Relaxed structures from a DFT study of Al(C2H5) adsorbed on Al/Co-terminated CoAl(110)

They can include metastable forms and reference structures, such as a clean host or a free molecule. Learned potentials proposed many of the starting structures, and made any amorphous part.

A slab (Al33C2Co32H5), relaxed in rev-vdW-DF2 with the first 32 atoms held:
72
Lattice="9.8332 0 0 -3.2777 9.2708 0 0 0 25" pbc="T T F"
Al 0 0 6
Co 2.458 0 6
Al 4.917 0 6
Co 7.375 0 6
Co -0.819 2.318 6
Al 1.639 2.318 6
Co 4.097 2.318 6
Al 6.555 2.318 6
Al -1.639 4.635 6
Co 0.819 4.635 6
Al 3.278 4.635 6
Co 5.736 4.635 6
Co -2.458 6.953 6
Al 0 6.953 6
Co 2.458 6.953 6
Al 4.917 6.953 6
Co 0.819 1.159 8.007
Al 3.278 1.159 8.007
Co 5.736 1.159 8.007
Al 8.194 1.159 8.007
Al 0 3.477 8.007
Co 2.458 3.477 8.007
Al 4.917 3.477 8.007
Co 7.375 3.477 8.007
Co -0.819 5.794 8.007
Al 1.639 5.794 8.007
Co 4.097 5.794 8.007
Al 6.555 5.794 8.007
Al -1.639 8.112 8.007
Co 0.819 8.112 8.007
Al 3.278 8.112 8.007
Co 5.736 8.112 8.007
Al 0 0 10.011
Al 4.916 0 10.027
Co 7.372 0.007 10.001
Al 1.648 2.311 10.016
Co 4.104 2.318 10.001
Al 6.555 2.317 10.027
Co 9.01 2.318 9.997
Al -1.639 4.635 10.026
Co 0.818 4.639 9.996
Al 3.277 4.635 10.01
Co 5.737 4.631 9.996
Co -2.454 6.954 9.995
Al 0.001 6.955 10.024
Co 2.451 6.953 10
Al 4.907 6.96 10.016
Co -0.817 9.264 10
Co 0.826 1.129 11.933
Co 2.489 3.48 11.934
Co 4.065 5.791 11.933
Co 5.728 8.143 11.934
Co 5.74 1.165 11.954
Co 7.388 3.497 11.993
Co -0.832 5.778 11.983
Co 0.814 8.105 11.953
Al 3.277 1.158 12.139
Al 0.051 3.441 12.063
Al 6.502 5.833 12.056
Al 3.277 8.112 12.139
Al 8.197 1.186 12.169
Al 4.94 3.488 12.169
Al 1.614 5.783 12.169
Al -1.642 8.086 12.171
Al 8.186 4.644 13.906
C -1.639 4.829 15.865
H -0.571 6.748 15.945
H -2.332 6.913 15.968
H -0.811 4.214 16.26
H 7.267 4.38 16.261
C -1.497 6.29 16.325
H -1.478 6.369 17.424

A slab (Al33C2Co32H5), relaxed in rev-vdW-DF2 with the first 32 atoms held:
72
Lattice="9.8332 0 0 -3.2777 9.2708 0 0 0 25" pbc="T T F"
Al 0 0 6
Co 2.458 0 6
Al 4.917 0 6
Co 7.375 0 6
Co -0.819 2.318 6
Al 1.639 2.318 6
Co 4.097 2.318 6
Al 6.555 2.318 6
Al -1.639 4.635 6
Co 0.819 4.635 6
Al 3.278 4.635 6
Co 5.736 4.635 6
Co -2.458 6.953 6
Al 0 6.953 6
Co 2.458 6.953 6
Al 4.917 6.953 6
Co 0.819 1.159 8.007
Al 3.278 1.159 8.007
Co 5.736 1.159 8.007
Al 8.194 1.159 8.007
Al 0 3.477 8.007
Co 2.458 3.477 8.007
Al 4.917 3.477 8.007
Co 7.375 3.477 8.007
Co -0.819 5.794 8.007
Al 1.639 5.794 8.007
Co 4.097 5.794 8.007
Al 6.555 5.794 8.007
Al -1.639 8.112 8.007
Co 0.819 8.112 8.007
Al 3.278 8.112 8.007
Co 5.736 8.112 8.007
Al 0 0 10.011
Al 4.917 0 10.027
Co 7.372 0.007 10.001
Al 1.648 2.311 10.016
Co 4.105 2.318 10.001
Al 6.555 2.317 10.027
Co 9.009 2.318 9.997
Al -1.639 4.635 10.026
Co 0.819 4.639 9.995
Al 3.278 4.635 10.011
Co 5.738 4.632 9.997
Co -2.455 6.953 9.996
Al 0.001 6.955 10.024
Co 2.451 6.953 10
Al 4.907 6.96 10.016
Co -0.817 9.264 10
Co 0.827 1.128 11.933
Co 2.49 3.48 11.934
Co 4.067 5.79 11.933
Co 5.729 8.142 11.934
Co 5.74 1.165 11.954
Co 7.389 3.496 11.994
Co -0.831 5.777 11.984
Co 0.814 8.104 11.953
Al 3.278 1.158 12.139
Al 0.054 3.439 12.058
Al 6.504 5.831 12.062
Al 3.277 8.111 12.139
Al 8.197 1.185 12.169
Al 4.941 3.488 12.169
Al 1.615 5.782 12.171
Al -1.642 8.085 12.169
Al -1.63 4.633 13.907
C -1.494 4.723 15.869
H 0.68 5.004 16.021
H -0.232 6.519 15.973
H 7.416 5.199 16.246
H 8.33 3.693 16.264
C -0.252 5.487 16.356
H -0.215 5.543 17.455

A slab (Al33C2Co32H5), relaxed in rev-vdW-DF2 with the first 32 atoms held:
72
Lattice="9.8332 0 0 -3.2777 9.2708 0 0 0 25" pbc="T T F"
Al 0 0 6
Co 2.458 0 6
Al 4.917 0 6
Co 7.375 0 6
Co -0.819 2.318 6
Al 1.639 2.318 6
Co 4.097 2.318 6
Al 6.555 2.318 6
Al -1.639 4.635 6
Co 0.819 4.635 6
Al 3.278 4.635 6
Co 5.736 4.635 6
Co -2.458 6.953 6
Al 0 6.953 6
Co 2.458 6.953 6
Al 4.917 6.953 6
Co 0.819 1.159 8.007
Al 3.278 1.159 8.007
Co 5.736 1.159 8.007
Al 8.194 1.159 8.007
Al 0 3.477 8.007
Co 2.458 3.477 8.007
Al 4.917 3.477 8.007
Co 7.375 3.477 8.007
Co -0.819 5.794 8.007
Al 1.639 5.794 8.007
Co 4.097 5.794 8.007
Al 6.555 5.794 8.007
Al -1.639 8.112 8.007
Co 0.819 8.112 8.007
Al 3.278 8.112 8.007
Co 5.736 8.112 8.007
Al -0.001 -0.001 10.027
Co 2.454 0 9.997
Co 7.382 0 10.001
Co -0.818 2.314 9.997
Al 1.638 2.317 10.026
Co 4.096 2.321 9.996
Al 6.555 2.318 10.011
Co 0.823 4.636 9.996
Al 3.279 4.637 10.024
Co 5.729 4.636 10
Al 8.185 4.642 10.016
Co 2.461 6.946 10
Co -2.461 6.96 10.001
Al 0 6.953 10.01
Al 4.917 6.953 10.027
Al 1.648 9.264 10.016
Co 5.767 1.163 11.934
Co 7.344 3.473 11.933
Co -0.827 5.825 11.934
Co 0.826 8.081 11.933
Co 0.833 1.179 11.994
Co 2.446 3.459 11.984
Co 4.092 5.787 11.953
Co 5.74 8.118 11.954
Al 3.331 1.122 12.06
Al -0.052 3.514 12.06
Al 6.555 5.794 12.139
Al 3.277 8.111 12.139
Al 8.219 1.17 12.169
Al 4.893 3.465 12.17
Al 1.636 5.768 12.169
Al -1.636 8.139 12.169
Al 1.641 2.32 13.907
C 1.734 2.435 15.869
H 3.713 3.374 16.031
H 2.377 4.531 16.014
H 0.707 2.598 16.244
H 2.04 1.446 16.253
C 2.68 3.536 16.375
H 2.703 3.578 17.475

A slab (Al33C2Co32H5), relaxed in rev-vdW-DF2 with the first 32 atoms held:
72
Lattice="9.8332 0 0 -3.2777 9.2708 0 0 0 25" pbc="T T F"
Al 0 0 6
Co 2.458 0 6
Al 4.917 0 6
Co 7.375 0 6
Co -0.819 2.318 6
Al 1.639 2.318 6
Co 4.097 2.318 6
Al 6.555 2.318 6
Al -1.639 4.635 6
Co 0.819 4.635 6
Al 3.278 4.635 6
Co 5.736 4.635 6
Co -2.458 6.953 6
Al 0 6.953 6
Co 2.458 6.953 6
Al 4.917 6.953 6
Co 0.819 1.159 8.007
Al 3.278 1.159 8.007
Co 5.736 1.159 8.007
Al 8.194 1.159 8.007
Al 0 3.477 8.007
Co 2.458 3.477 8.007
Al 4.917 3.477 8.007
Co 7.375 3.477 8.007
Co -0.819 5.794 8.007
Al 1.639 5.794 8.007
Co 4.097 5.794 8.007
Al 6.555 5.794 8.007
Al -1.639 8.112 8.007
Co 0.819 8.112 8.007
Al 3.278 8.112 8.007
Co 5.736 8.112 8.007
Al 0 0 10.027
Co 2.456 0.007 10.001
Al 4.917 0 10.01
Co -0.812 2.318 10.001
Al 1.638 2.317 10.027
Co 4.093 2.318 9.997
Al 6.565 2.311 10.016
Al -1.639 4.635 10.01
Co 0.821 4.631 9.997
Al 3.277 4.635 10.026
Co 5.735 4.639 9.996
Al -0.009 6.96 10.016
Co 2.462 6.953 9.996
Al 4.918 6.955 10.024
Co 7.368 6.953 10
Co 4.1 9.264 10
Co 5.743 1.128 11.933
Co 7.406 3.48 11.934
Co -0.85 5.79 11.933
Co 0.812 8.143 11.934
Co 0.824 1.165 11.954
Co 2.473 3.496 11.994
Co 4.085 5.777 11.984
Co 5.731 8.105 11.953
Al 8.194 1.158 12.139
Al 4.97 3.44 12.06
Al 1.587 5.832 12.06
Al -1.639 8.111 12.139
Al 3.28 1.186 12.169
Al 0.025 3.488 12.169
Al 6.531 5.783 12.169
Al 3.275 8.085 12.169
Al 3.28 4.637 13.907
C 3.369 4.753 15.87
H 5.277 5.83 16.026
H 3.862 6.889 16.023
H 3.746 3.787 16.249
H 2.335 4.841 16.249
C 4.237 5.916 16.377
H 4.263 5.953 17.477

A slab (Al33C2Co32H5), relaxed in rev-vdW-DF2 with the first 32 atoms held:
72
Lattice="9.8332 0 0 -3.2777 9.2708 0 0 0 25" pbc="T T F"
Al 0 0 6
Co 2.458 0 6
Al 4.917 0 6
Co 7.375 0 6
Co -0.819 2.318 6
Al 1.639 2.318 6
Co 4.097 2.318 6
Al 6.555 2.318 6
Al -1.639 4.635 6
Co 0.819 4.635 6
Al 3.278 4.635 6
Co 5.736 4.635 6
Co -2.458 6.953 6
Al 0 6.953 6
Co 2.458 6.953 6
Al 4.917 6.953 6
Co 0.819 1.159 8.007
Al 3.278 1.159 8.007
Co 5.736 1.159 8.007
Al 8.194 1.159 8.007
Al 0 3.477 8.007
Co 2.458 3.477 8.007
Al 4.917 3.477 8.007
Co 7.375 3.477 8.007
Co -0.819 5.794 8.007
Al 1.639 5.794 8.007
Co 4.097 5.794 8.007
Al 6.555 5.794 8.007
Al -1.639 8.112 8.007
Co 0.819 8.112 8.007
Al 3.278 8.112 8.007
Co 5.736 8.112 8.007
Co 2.454 0 9.996
Co 7.382 0 10.001
Al 9.832 -0.001 10.027
Co -0.818 2.314 9.997
Al 1.638 2.317 10.026
Co 4.096 2.322 9.995
Al 6.556 2.318 10.011
Co 0.823 4.635 9.996
Al 3.279 4.637 10.024
Co 5.729 4.635 10
Al 8.185 4.642 10.016
Co 2.461 6.946 10
Co -2.461 6.96 10.001
Al 0 6.953 10.01
Al 4.916 6.953 10.027
Al 1.648 9.264 10.016
Co 5.768 1.162 11.934
Co 7.344 3.473 11.933
Co -0.826 5.824 11.934
Co 0.827 8.081 11.933
Co 0.834 1.178 11.993
Co 2.446 3.458 11.985
Co 4.092 5.786 11.953
Co 5.74 8.118 11.954
Al 3.332 1.121 12.056
Al -0.051 3.513 12.063
Al 6.555 5.793 12.139
Al 3.278 8.111 12.139
Al 8.219 1.17 12.169
Al 4.893 3.465 12.171
Al 1.636 5.767 12.169
Al -1.636 8.138 12.169
Al 1.648 2.31 13.906
C 1.812 2.369 15.867
H 4.007 2.359 15.985
H 3.302 3.982 15.956
H 1.674 1.346 16.258
H 0.967 2.961 16.26
C 3.153 2.959 16.336
H 3.214 3.003 17.435
